Relaxed structures: P-3m1 La2O2Se(01-11) on I-42d MgGeAs2(110)

4 cells of La2O2Se(01-11) on 3 of MgGeAs2(110), with [2-1-10] along [1-10]; the film is strained by +4.1% and +3.2% in the plane and −2.1% along its normal. The learned potential PET-MAD placed the film on the substrate, for up to three pairs of terminations. DFT then relaxed up to 6 Å on each side of the interface, with the rest of the substrate held and the rest of the film rigid, and the same atoms of each slab alone.

The interface (66 As, 33 Ge, 48 La, 33 Mg, 48 O and 24 Se atoms), relaxed in r2SCAN+rVV10:
252
Lattice="5.0837 6.695 0 -15.7672 6.695 0 0 0 53.76" pbc="T T F"
As -13.299 7.33 6.812
As -6.349 7.33 6.812
As 0.602 7.33 6.812
As -8.681 4.189 7.183
As -1.731 4.189 7.183
As -10.548 10.884 7.183
Mg -4.134 3.087 7.587
Mg -12.951 9.782 7.587
Mg -6.001 9.782 7.587
Ge -15.278 6.536 7.678
Ge -8.328 6.536 7.678
Ge -1.378 6.536 7.678
As -1.062 0.876 9.19
Mg -12.343 6.704 9.209
Mg -5.393 6.704 9.209
Mg 1.557 6.704 9.209
As -9.879 7.571 9.19
As -2.928 7.571 9.19
Ge -0.911 3.312 9.305
Ge -9.728 10.007 9.305
Ge -2.778 10.007 9.305
As -5.563 4.115 9.472
As 1.388 4.115 9.472
As -7.429 10.809 9.472
As -9.019 4.086 11.324
As -2.069 4.086 11.324
As -10.886 10.781 11.324
Mg -8.826 6.686 11.441
Mg -1.876 6.686 11.441
Mg 5.074 6.686 11.441
Ge -4.387 3.351 11.451
As -13.316 7.608 11.508
As -6.366 7.608 11.508
As 0.585 7.608 11.508
Ge -13.204 10.046 11.451
Ge -6.253 10.046 11.451
As -5.448 4.267 13.435
As 1.503 4.267 13.435
As -7.314 10.962 13.435
Mg -7.884 3.348 13.539
Mg -0.933 3.348 13.539
Ge -12.292 6.695 13.539
Ge -5.342 6.695 13.539
Ge 1.609 6.695 13.539
Mg -9.75 10.043 13.539
As -1.165 0.754 13.643
As -9.982 7.449 13.643
As -3.032 7.449 13.643
As -13.457 7.449 15.537
As -6.507 7.449 15.537
As 0.444 7.449 15.537
Ge 0 0 15.64
Mg -4.408 3.347 15.64
Mg 2.542 3.348 15.64
Ge -8.817 6.695 15.64
Ge -1.867 6.695 15.64
Mg -6.275 10.043 15.64
As -8.923 4.267 15.744
As -1.973 4.267 15.744
As -10.79 10.962 15.744
As -1.039 0.92 17.638
As -9.856 7.614 17.638
As -2.906 7.614 17.638
Ge -7.884 3.348 17.742
Ge -0.933 3.348 17.742
Mg -12.292 6.695 17.742
Mg -5.342 6.695 17.742
Mg 1.609 6.695 17.742
Ge -9.75 10.043 17.742
As -5.573 4.102 17.846
As 1.377 4.102 17.846
As -7.44 10.797 17.846
As -9.049 4.102 19.74
As -2.098 4.102 19.74
As -10.915 10.797 19.74
Mg 0 0 19.843
Ge -4.408 3.347 19.843
Ge 2.542 3.348 19.843
Mg -8.817 6.695 19.843
Mg -1.867 6.695 19.843
Ge -6.275 10.043 19.843
As -13.331 7.614 19.947
As -6.381 7.614 19.947
As 0.569 7.615 19.947
As -5.448 4.267 21.841
As 1.503 4.267 21.841
As -7.314 10.962 21.841
Mg -7.884 3.348 21.945
Mg -0.933 3.348 21.945
Ge -12.292 6.695 21.945
Ge -5.342 6.695 21.945
Ge 1.609 6.695 21.945
Mg -9.75 10.043 21.945
As -1.165 0.754 22.049
As -9.982 7.449 22.049
As -3.032 7.449 22.049
As -13.554 7.54 23.899
As -6.547 7.46 23.867
Mg -4.258 3.299 23.951
As -9.056 4.314 23.958
Ge -8.816 6.693 24.001
Ge -1.802 6.687 24.027
As 0.522 7.384 24.01
Ge 4.993 6.689 24.133
Mg -6.362 10.034 24.076
Mg 2.377 3.465 24.236
As -10.865 10.938 24.159
As -1.844 4.242 24.254
Ge -7.863 3.396 25.791
Mg -12.229 6.693 25.917
As -2.882 7.664 25.937
As -5.583 4.182 26.036
Mg -5.272 6.779 25.954
As -9.747 7.53 26.055
Ge -9.752 9.938 26.093
As -1.157 0.844 26.24
As -7.48 10.858 26.256
Ge -1.008 3.304 26.389
Mg 1.341 6.705 26.469
As 1.326 4.045 26.72
Ge -4.5 2.913 27.702
As -8.701 4.395 27.843
Ge -5.912 10.269 28.061
Mg -8.224 7.163 28.174
As -5.701 7.881 28.191
As -10.793 10.408 28.223
Mg -10.475 13.02 28.247
As -2.402 3.809 28.34
As -13.027 7.053 28.261
Ge -13.072 9.408 28.355
Mg -2.977 8.502 28.529
As -0.295 7.635 28.568
O -6.229 10.84 29.831
O -8.68 7.535 30.086
O -0.575 4.546 30.793
Se -13.505 9.353 30.843
Se -11.012 12.624 30.835
La -9.041 5.279 30.895
La 1.385 5.703 30.928
La -6.542 8.585 30.943
La -1.127 2.318 30.976
Se -5.915 5.524 31.005
La -12.959 5.658 31.047
La -10.351 8.946 31.045
Se -3.285 8.903 31.073
La -2.411 5.826 31.246
O 2.015 7.858 31.273
La -4.934 2.497 31.365
O -10.874 6.606 31.797
O -8.31 10.023 31.815
O -2.922 3.714 32.069
O -0.47 6.97 32.076
O -8.709 5.127 33.212
O -0.66 1.93 33.325
O 1.825 5.24 33.292
O -6.137 8.484 33.283
La 3.914 6.305 33.901
La 1.403 2.951 33.959
La -6.511 6.138 33.967
Se -13.652 6.34 33.989
La -3.981 9.491 33.993
Se -11.105 9.665 33.983
Se -3.266 6.392 34.136
Se -5.802 3.039 34.173
La -10.457 6.471 34.246
La -2.491 3.238 34.314
La 0.039 6.581 34.303
La -7.915 9.826 34.259
O -0.339 4.242 35.029
O -8.307 7.49 34.978
O 2.207 7.589 35.015
O -5.754 10.852 34.994
O 1.775 2.564 36.319
O -6.109 5.912 36.319
O 4.317 5.912 36.319
O -3.567 9.259 36.319
La -6.49 3.571 37.054
La -14.374 6.919 37.054
La -3.948 6.919 37.054
La -11.832 10.267 37.054
Se -3.234 3.723 37.204
Se -11.118 7.071 37.204
Se -0.693 7.071 37.204
Se -8.576 10.418 37.204
La 0.019 3.877 37.351
La -7.864 7.224 37.351
La 2.561 7.224 37.351
La -5.322 10.572 37.351
O -0.36 1.535 38.091
O -8.243 4.883 38.091
O 2.182 4.883 38.091
O -5.702 8.23 38.091
O -6.086 3.255 39.418
O -13.969 6.603 39.418
O -3.544 6.603 39.418
O -11.427 9.95 39.418
La -3.925 4.263 40.153
La -11.808 7.61 40.153
La -1.383 7.61 40.153
La -9.267 10.958 40.153
Se -0.669 4.414 40.303
Se -8.553 7.762 40.303
Se 1.873 7.762 40.303
Se -6.011 11.109 40.303
La 0.043 1.22 40.449
La -7.841 4.568 40.449
La 2.585 4.568 40.449
La -5.299 7.915 40.449
O -5.678 5.574 41.189
O -13.562 8.921 41.189
O -3.137 8.922 41.189
O -11.02 12.269 41.189
O -3.521 3.946 42.516
O -11.404 7.294 42.516
O -0.979 7.294 42.516
O -8.862 10.641 42.516
La -1.392 4.968 43.188
La -9.275 8.315 43.188
La 1.15 8.315 43.188
La -6.734 11.663 43.188
Se -0.662 1.768 43.373
Se -8.545 5.115 43.373
Se 1.88 5.115 43.373
Se -6.004 8.463 43.373
La -5.292 5.285 43.578
La -13.176 8.633 43.578
La -2.75 8.633 43.578
La -10.634 11.98 43.578
O -5.681 2.946 44.27
O -13.565 6.294 44.27
O -3.139 6.294 44.27
O -11.023 9.641 44.27
O -0.946 4.627 45.473
O -8.829 7.975 45.473
O 1.596 7.975 45.473
O -6.287 11.322 45.473
La -1.414 2.346 46.195
La -9.298 5.694 46.195
La 1.128 5.694 46.195
La -6.756 9.041 46.195
Se 1.851 2.503 46.589
La -5.247 2.614 46.566
Se -6.032 5.851 46.589
Se 4.393 5.851 46.589
La -13.131 5.962 46.566
La -2.706 5.962 46.566
Se -3.49 9.198 46.589
La -10.589 9.309 46.566
O -3.145 3.66 46.998
O -11.028 7.007 46.998
O -0.603 7.007 46.998
O -8.487 10.355 46.998

The strained slab of P-3m1 La2O2Se(01-11) alone (48 La, 48 O and 24 Se atoms), relaxed in r2SCAN+rVV10:
120
Lattice="5.0837 6.695 0 -15.7672 6.695 0 0 0 30.24" pbc="T T F"
O -0.815 4.52 6.858
O -8.698 7.868 6.859
O 1.727 7.868 6.859
O -6.156 11.216 6.859
La -1.253 2.215 7.289
La -9.137 5.562 7.289
La 1.288 5.562 7.289
Se -5.792 5.662 7.256
La -6.595 8.91 7.289
Se -13.676 9.009 7.256
Se -3.251 9.009 7.256
Se -11.134 12.357 7.256
La -5.096 2.493 7.655
La -12.979 5.841 7.655
La -2.554 5.84 7.655
La -10.437 9.189 7.655
O -3.012 3.55 8.379
O -10.896 6.897 8.379
O -0.47 6.897 8.379
O -8.354 10.245 8.379
O -0.805 1.872 9.587
O -8.688 5.22 9.586
O 1.737 5.22 9.586
O -6.146 8.567 9.587
La 1.35 2.877 10.279
La -6.534 6.225 10.279
La 3.892 6.225 10.279
La -3.992 9.572 10.279
Se -5.821 3.044 10.497
Se -13.705 6.392 10.497
Se -3.279 6.392 10.497
Se -11.163 9.739 10.497
La -2.563 3.205 10.669
La -10.446 6.553 10.669
La -0.021 6.553 10.669
La -7.904 9.901 10.669
O -0.409 4.207 11.358
O -8.292 7.555 11.358
O 2.133 7.555 11.357
O -5.75 10.902 11.358
O 1.727 2.594 12.684
O -6.157 5.941 12.684
O 4.269 5.941 12.684
O -3.615 9.289 12.684
La -6.538 3.601 13.42
La -14.421 6.949 13.42
La -3.996 6.949 13.42
La -11.879 10.296 13.42
Se -3.282 3.753 13.57
Se -11.166 7.1 13.57
Se -0.74 7.1 13.57
Se -8.624 10.448 13.57
La -0.028 3.907 13.716
La -7.912 7.254 13.716
La 2.514 7.254 13.716
La -5.37 10.602 13.716
O -0.408 1.565 14.456
O -8.291 4.913 14.456
O 2.134 4.913 14.456
O -5.749 8.26 14.456
O -6.133 3.285 15.783
O -14.017 6.632 15.783
O -3.592 6.632 15.783
O -11.475 9.98 15.783
La -3.973 4.292 16.518
La -11.856 7.64 16.518
La -1.431 7.64 16.518
La -9.314 10.987 16.518
Se -0.717 4.444 16.669
Se -8.601 7.791 16.669
Se 1.825 7.791 16.669
Se -6.059 11.139 16.669
La -0.005 1.25 16.815
La -7.889 4.598 16.815
La 2.537 4.598 16.815
La -5.347 7.945 16.815
O -5.726 5.604 17.555
O -13.61 8.951 17.555
O -3.184 8.951 17.555
O -11.068 12.299 17.555
O -3.568 3.976 18.882
O -11.452 7.323 18.882
O -1.027 7.323 18.882
O -8.91 10.671 18.882
La -1.44 4.998 19.553
La -9.323 8.345 19.553
La 1.102 8.345 19.553
La -6.781 11.693 19.553
Se -0.71 1.798 19.739
Se -8.593 5.145 19.739
Se 1.832 5.145 19.739
Se -6.051 8.493 19.739
La -5.34 5.315 19.944
La -13.223 8.662 19.944
La -2.798 8.662 19.944
La -10.682 12.01 19.944
O -5.729 2.976 20.636
O -13.612 6.323 20.636
O -3.187 6.323 20.636
O -11.07 9.671 20.636
O -0.993 4.657 21.838
O -8.877 8.004 21.838
O 1.549 8.004 21.838
O -6.335 11.352 21.838
La -1.462 2.376 22.561
La -9.345 5.724 22.561
La 1.08 5.724 22.561
La -6.803 9.071 22.561
La -5.295 2.644 22.931
La -13.179 5.991 22.931
La -2.753 5.991 22.931
La -10.637 9.339 22.931
Se 1.803 2.533 22.955
Se -6.08 5.88 22.955
Se 4.345 5.88 22.955
Se -3.538 9.228 22.955
O -3.193 3.689 23.363
O -11.076 7.037 23.363
O -0.651 7.037 23.363
O -8.534 10.384 23.363
